Relaxed structures: I-42d SiO2(100) on Pm-3m CsPbBr3(110)

4 cells of SiO2(100) on 3 of CsPbBr3(110), with [010] along [1-11]; the film is strained by +4.2% and −1.3% in the plane and +1.1% along its normal. The learned potential PET-MAD placed the film on the substrate, for up to three pairs of terminations. DFT then relaxed up to 6 Å on each side of the interface, with the rest of the substrate held and the rest of the film rigid, and the same atoms of each slab alone.

The interface (45 Br, 15 Cs, 128 O, 15 Pb and 64 Si atoms), relaxed in r2SCAN+rVV10:
267
Lattice="5.8804 8.3162 0 -11.7609 8.3162 0 0 0 53.76" pbc="T T F"
Br -8.824 7.054 6.977
Br -2.944 7.054 6.977
Br 2.937 7.054 6.977
Pb -2.947 4.54 8.191
Pb 2.934 4.54 8.191
Pb -2.947 12.857 8.191
Br -5.885 4.296 8.588
Br -0.004 4.296 8.588
Br -5.885 12.613 8.588
Cs -5.883 8.3 8.761
Cs -0.003 8.3 8.761
Cs -5.883 16.616 8.761
Br -8.829 10.199 10.184
Br -2.949 10.199 10.184
Br 2.932 10.199 10.184
Br -2.936 5.786 10.733
Br 2.944 5.786 10.733
Br -2.936 14.103 10.733
Br 0 0 12.461
Cs -5.88 4.158 12.461
Cs 0 4.158 12.461
Pb -8.821 8.316 12.461
Br -5.88 8.316 12.461
Pb -2.94 8.316 12.461
Br 0 8.316 12.461
Pb 2.94 8.316 12.461
Cs -5.88 12.474 12.461
Br -2.94 2.079 14.54
Br -8.821 6.237 14.54
Br -2.94 6.237 14.54
Br 2.94 6.237 14.54
Br -8.821 10.395 14.54
Br -2.94 10.395 14.54
Cs 0 0 16.619
Br -5.88 4.158 16.619
Pb -2.94 4.158 16.619
Br 0 4.158 16.619
Pb 2.94 4.158 16.619
Cs -5.88 8.316 16.619
Cs 0 8.316 16.619
Br -5.88 12.474 16.619
Pb -2.94 12.474 16.619
Br -2.94 2.079 18.698
Br -8.821 6.237 18.698
Br -2.94 6.237 18.698
Br 2.94 6.237 18.698
Br -8.821 10.395 18.698
Br -2.94 10.395 18.698
Br 0 0 20.777
Cs -5.88 4.158 20.777
Cs 0 4.158 20.777
Pb -8.821 8.316 20.777
Br -5.88 8.316 20.777
Pb -2.94 8.316 20.777
Br 0 8.316 20.777
Pb 2.94 8.316 20.777
Cs -5.88 12.474 20.777
Br 2.808 6.092 22.807
Br -2.903 10.607 22.755
Br -9.124 10.389 22.919
Br -2.648 2.025 22.971
Br -2.708 6.36 23.033
Br -8.851 6.467 23.111
Cs -5.689 8.629 24.219
Br -5.84 12.39 24.336
Br -5.864 4.412 24.384
Cs -6.014 16.253 24.41
Cs -0.047 8.85 24.519
Pb -8.538 12.046 25.147
Pb -3.207 3.96 25.459
Pb -3.087 13.131 25.457
Br 0.065 2.752 26.484
Br 2.936 6.97 26.61
O -7.897 10.318 26.559
O 1.594 10.499 26.642
O -4.49 14.312 26.749
Br -3.936 10.48 26.822
O -2.317 5.602 26.884
Br -6.833 6.96 27.024
O -2.099 8.197 27.628
O -5.166 4.351 27.732
O -10.984 8.318 27.746
O -0.861 10.531 27.805
Si 0.728 11.021 27.849
O -8.098 12.514 27.827
Si -2.494 6.64 28.042
Si -8.118 10.87 28.03
Si -2.219 9.724 28.079
Si -5.005 15.023 28.057
Si 0.761 1.521 28.238
Si 3.759 5.731 28.279
Si -5.408 5.808 28.325
O -4.08 6.681 28.543
O -6.504 14.535 28.542
O -9.575 10.433 28.665
O -7.066 10.565 29.224
O 1.299 10.675 29.341
O -0.317 1.688 29.411
O -1.571 6.448 29.372
O -4.084 14.852 29.388
O 2.765 5.903 29.514
O -2.809 9.96 29.553
O -6.259 5.656 29.674
O -0.639 4.166 30.214
O 2.238 8.365 30.191
O -3.75 12.387 30.197
O -6.812 8.193 30.252
Si -0.83 2.627 30.628
Si -0.842 5.723 30.593
Si -6.656 9.772 30.567
Si 2.05 9.93 30.55
Si -3.656 10.831 30.632
Si 2.134 6.833 30.671
Si -3.753 13.941 30.674
Si -6.778 6.684 30.805
O -2.387 2.28 30.885
O 0.598 6.402 30.918
O -5.116 10.181 30.882
O -8.216 6.131 31.283
O -7.613 10.071 31.846
O 0.109 2.367 31.915
O -1.775 5.812 31.912
O 1.136 9.998 31.884
O -4.827 14.119 31.87
O 3.062 6.612 31.97
O -5.7 6.65 31.992
O -2.778 10.78 31.975
O -5.222 4.113 32.683
O -11.069 8.265 32.695
O -2.277 8.269 32.682
O -8.172 12.429 32.695
Si 0.68 1.5 33.147
Si -5.2 5.658 33.147
Si 3.62 5.658 33.147
Si -2.287 6.715 33.148
Si -2.26 9.816 33.147
Si -8.167 10.873 33.148
Si 0.653 10.873 33.148
Si -5.227 15.031 33.148
O -3.743 6.185 33.616
O -9.624 10.344 33.616
O -0.803 10.344 33.616
O -6.683 14.502 33.616
O -0.35 1.634 34.38
O -6.231 5.793 34.38
O 2.59 5.793 34.38
O -1.256 6.581 34.38
O -3.291 9.951 34.38
O -7.136 10.739 34.38
O 1.684 10.739 34.38
O -4.196 14.897 34.38
O -0.805 4.107 35.15
O -6.686 8.265 35.15
O 2.135 8.265 35.15
O -3.745 12.423 35.15
Si -0.817 2.557 35.617
Si -0.79 5.658 35.617
Si -6.697 6.715 35.617
Si 2.123 6.715 35.617
Si -6.67 9.816 35.617
Si 2.15 9.816 35.617
Si -3.757 10.873 35.617
Si -3.73 13.974 35.617
O -2.273 2.027 36.086
O -8.153 6.185 36.086
O 0.667 6.185 36.086
O -5.213 10.344 36.086
O 0.214 2.423 36.849
O -1.82 5.793 36.849
O -5.666 6.581 36.849
O 3.154 6.581 36.849
O -7.701 9.951 36.849
O 1.12 9.951 36.849
O -2.726 10.739 36.849
O -4.761 14.109 36.849
O -5.215 4.107 37.62
O -11.096 8.265 37.62
O -2.275 8.265 37.62
O -8.156 12.423 37.62
Si 0.68 1.5 38.086
Si -5.2 5.658 38.086
Si 3.62 5.658 38.086
Si -2.287 6.715 38.086
Si -2.26 9.816 38.086
Si -8.167 10.873 38.086
Si 0.653 10.873 38.086
Si -5.227 15.031 38.086
O -3.743 6.185 38.555
O -9.624 10.344 38.555
O -0.803 10.344 38.555
O -6.683 14.502 38.555
O -0.35 1.634 39.318
O -6.231 5.793 39.318
O 2.59 5.793 39.318
O -1.256 6.581 39.318
O -3.291 9.951 39.318
O -7.136 10.739 39.318
O 1.684 10.739 39.318
O -4.196 14.897 39.318
O -0.805 4.107 40.089
O -6.686 8.265 40.089
O 2.135 8.265 40.089
O -3.745 12.423 40.089
Si -0.817 2.557 40.555
Si -0.79 5.658 40.555
Si -6.697 6.715 40.555
Si 2.123 6.715 40.555
Si -6.67 9.816 40.555
Si 2.15 9.816 40.555
Si -3.757 10.873 40.555
Si -3.73 13.974 40.555
O -2.273 2.027 41.024
O -8.153 6.185 41.024
O 0.667 6.185 41.024
O -5.213 10.344 41.024
O 0.214 2.413 41.789
O -1.797 5.8 41.814
O -5.667 6.572 41.789
O 3.154 6.572 41.789
O -7.678 9.958 41.814
O 1.143 9.958 41.814
O -2.726 10.73 41.789
O -4.738 14.116 41.814
O -5.268 4.106 42.617
O -11.149 8.264 42.617
O -2.328 8.264 42.617
O -8.209 12.422 42.617
Si -2.334 6.71 43.025
Si -8.214 10.868 43.025
Si 0.607 10.868 43.025
Si -5.274 15.026 43.025
Si 0.632 1.509 43.059
Si -5.249 5.667 43.059
Si 3.572 5.667 43.059
Si -2.308 9.825 43.059
O -3.762 6.149 43.501
O -9.642 10.307 43.501
O -0.821 10.307 43.501
O -6.702 14.465 43.501
O -0.435 1.703 44.244
O -6.316 5.861 44.244
O 2.505 5.861 44.244
O -3.376 10.019 44.244
O -1.259 6.591 44.274
O -7.14 10.749 44.274
O 1.681 10.75 44.274
O -4.2 14.908 44.274
O -0.849 4.118 45.107
Si -0.39 5.604 45.143
O -6.729 8.276 45.107
O 2.091 8.276 45.107
Si -6.271 9.762 45.143
Si 2.55 9.762 45.143
O -3.789 12.434 45.107
Si -3.33 13.92 45.143
Si -0.579 2.512 45.685
Si -6.459 6.67 45.685
Si 2.361 6.67 45.685
Si -3.519 10.828 45.685
O -2.197 2.071 46.012
O -8.078 6.229 46.012
O 0.743 6.229 46.012
O -5.138 10.387 46.012
O 0.473 2.415 46.769
O -5.408 6.574 46.769
O 3.413 6.574 46.769
O -2.468 10.732 46.769

The strained slab of I-42d SiO2(100) alone (128 O and 64 Si atoms), relaxed in r2SCAN+rVV10:
192
Lattice="5.8804 8.3162 0 -11.7609 8.3162 0 0 0 33.6" pbc="T T F"
O -1.59 5.549 7.012
O -7.572 9.689 6.994
O 1.27 9.671 7.02
O -4.566 13.875 6.995
O -5.115 4.051 7.658
O -10.956 8.243 7.665
O -2.158 8.225 7.656
O -8.031 12.388 7.671
Si -2.113 6.559 8.008
Si -8.021 10.72 8.008
Si 0.806 10.706 8.022
Si -5.066 14.89 8
Si -4.973 5.379 8.448
O -3.758 6.343 8.465
Si -2.037 9.541 8.468
Si -10.852 9.564 8.466
O -0.828 10.512 8.531
O -9.658 10.555 8.521
Si -7.909 13.72 8.45
O -6.713 14.707 8.467
O -0.311 1.646 9.381
O -6.17 5.815 9.374
O 2.65 5.819 9.379
O -3.256 9.958 9.378
O -1.4 6.662 9.506
O -7.277 10.813 9.491
O 1.566 10.822 9.497
O -4.362 14.971 9.502
O -0.772 4.127 10.189
O -6.646 8.287 10.187
O 2.176 8.29 10.193
O -3.713 12.441 10.184
Si -0.806 2.587 10.638
Si -0.808 5.689 10.629
Si -6.686 6.745 10.629
Si 2.136 6.748 10.634
Si -6.694 9.849 10.623
Si 2.136 9.851 10.632
Si -3.751 10.901 10.634
Si -3.757 14.004 10.62
O -8.152 6.214 11.02
O 0.676 6.211 11.041
O -5.214 10.377 11.043
O -2.264 2.056 11.061
O 0.224 2.377 11.862
O -1.776 5.765 11.923
O -5.67 6.531 11.865
O 3.159 6.533 11.863
O -7.664 9.924 11.918
O 1.156 9.924 11.918
O -2.726 10.691 11.864
O -4.714 14.081 11.923
O -5.205 4.092 12.667
O -2.266 8.25 12.666
O -11.089 8.25 12.666
O -8.146 12.408 12.667
Si 0.688 1.485 13.128
Si -5.193 5.643 13.128
Si 3.628 5.643 13.128
Si -2.279 6.7 13.129
Si -2.252 9.801 13.128
Si -8.16 10.858 13.129
Si 0.661 10.858 13.129
Si -5.22 15.016 13.129
O -3.736 6.171 13.597
O -9.616 10.329 13.597
O -0.795 10.329 13.597
O -6.676 14.487 13.597
O -0.343 1.62 14.361
O -6.223 5.778 14.361
O 2.598 5.778 14.361
O -1.248 6.566 14.361
O -3.283 9.936 14.361
O -7.129 10.724 14.361
O 1.692 10.724 14.361
O -4.189 14.882 14.361
O -0.797 4.092 15.131
O -6.678 8.25 15.131
O 2.143 8.25 15.131
O -3.738 12.408 15.131
Si -0.809 2.542 15.598
Si -0.782 5.643 15.598
Si -6.69 6.7 15.598
Si 2.131 6.7 15.598
Si -6.663 9.801 15.598
Si 2.158 9.801 15.598
Si -3.749 10.858 15.598
Si -3.723 13.959 15.598
O -2.265 2.012 16.067
O -8.146 6.17 16.067
O 0.675 6.171 16.067
O -5.206 10.329 16.067
O 0.222 2.408 16.83
O -1.813 5.778 16.83
O -5.659 6.566 16.83
O 3.162 6.566 16.83
O -7.693 9.936 16.83
O 1.128 9.936 16.83
O -2.718 10.724 16.83
O -4.753 14.094 16.83
O -5.208 4.092 17.601
O -11.088 8.25 17.601
O -2.268 8.25 17.601
O -8.148 12.408 17.601
Si 0.688 1.485 18.067
Si -5.193 5.643 18.067
Si 3.628 5.643 18.067
Si -2.279 6.7 18.067
Si -2.252 9.801 18.067
Si -8.16 10.858 18.067
Si 0.661 10.858 18.067
Si -5.22 15.016 18.067
O -3.736 6.171 18.536
O -9.616 10.329 18.536
O -0.795 10.329 18.536
O -6.676 14.487 18.536
O -0.343 1.62 19.299
O -6.223 5.778 19.299
O 2.598 5.778 19.299
O -1.248 6.566 19.299
O -3.283 9.936 19.299
O -7.129 10.724 19.299
O 1.692 10.724 19.299
O -4.189 14.882 19.299
O -0.797 4.092 20.07
O -6.678 8.25 20.07
O 2.143 8.25 20.07
O -3.738 12.408 20.07
Si -0.809 2.542 20.536
Si -0.782 5.643 20.536
Si -6.69 6.7 20.536
Si 2.131 6.7 20.536
Si -6.663 9.801 20.536
Si 2.158 9.801 20.536
Si -3.749 10.858 20.536
Si -3.723 13.959 20.536
O -2.265 2.012 21.005
O -8.146 6.17 21.005
O 0.675 6.171 21.005
O -5.206 10.329 21.005
O 0.222 2.399 21.77
O -1.79 5.785 21.795
O -5.659 6.557 21.77
O 3.162 6.557 21.77
O -7.67 9.943 21.795
O 1.15 9.943 21.795
O -2.719 10.715 21.77
O -4.73 14.101 21.795
O -5.261 4.091 22.598
O -11.141 8.249 22.598
O -2.321 8.249 22.598
O -8.201 12.407 22.598
Si 0.639 1.494 23.04
Si -5.241 5.652 23.04
Si 3.58 5.652 23.04
Si -2.326 6.695 23.006
Si -2.301 9.81 23.04
Si -8.206 10.853 23.006
Si 0.614 10.853 23.006
Si -5.266 15.011 23.006
O -3.754 6.134 23.482
O -9.634 10.292 23.482
O -0.814 10.292 23.482
O -6.694 14.45 23.482
O -0.428 1.688 24.225
O -6.308 5.846 24.225
O 2.512 5.846 24.225
O -3.368 10.004 24.225
O -1.252 6.577 24.255
O -7.132 10.735 24.255
O 1.689 10.735 24.255
O -4.192 14.893 24.255
O -0.841 4.103 25.088
Si -0.383 5.589 25.124
O -6.722 8.261 25.088
O 2.099 8.261 25.088
Si -6.263 9.747 25.124
Si 2.558 9.747 25.124
O -3.781 12.419 25.088
Si -3.323 13.905 25.124
Si -0.571 2.497 25.666
Si -6.452 6.655 25.666
Si 2.369 6.655 25.666
Si -3.511 10.813 25.666
O -2.19 2.056 25.993
O -8.07 6.214 25.993
O 0.75 6.214 25.993
O -5.13 10.372 25.993
O 0.48 2.401 26.75
O -5.4 6.559 26.75
O 3.421 6.559 26.75
O -2.46 10.717 26.75
